Relaxed surfaces of KRbAs (R-3m)

Miller indices refer to the conventional cell with roughly a = 5.7 Å, c = 22.8 Å. A slab's termination, or an adsorbate's site, needn't be the most stable one. Unless it was free, the lattice is the bulk crystal's, which may come from another functional.

A (0001) slab (4 As, 4 K and 4 Rb atoms), relaxed in r2SCAN:
12
Lattice="5.6829 0 0 -2.8415 4.9215 0 0 0 29.5587" pbc="T T F"
Rb 0 0 7.852
As 0 3.281 9.638
K 2.841 1.641 10.363
K 0 0 11.451
As 0 3.281 12.21
Rb 2.841 1.641 13.922
Rb 0 3.281 15.636
As 2.841 1.641 17.349
K 0 0 18.108
K 0 3.281 19.195
As 2.841 1.641 19.921
Rb 0 0 21.707

A (10-11) slab (6 As, 6 K and 6 Rb atoms), relaxed in r2SCAN with the first 6 atoms held:
18
Lattice="5.6829 0 0 -2.8415 7.851 0 0 0 28.9593" pbc="T T F"
K 2.841 4.623 12.763
Rb 2.841 1.172 13.5
As 0 5.699 14.211
As 0 3.18 14.749
Rb 2.841 7.707 15.459
K 2.841 4.256 16.196
K 0 3.696 7.988
Rb 2.841 7.841 8.414
As 2.841 4.682 9.443
As 2.841 2.124 9.735
Rb 0 6.697 10.667
K 0 3.143 11.331
K 0 5.736 17.629
Rb 0 2.182 18.292
As 2.841 6.755 19.224
As 2.841 4.197 19.517
Rb 2.841 1.038 20.545
K 0 5.183 20.972
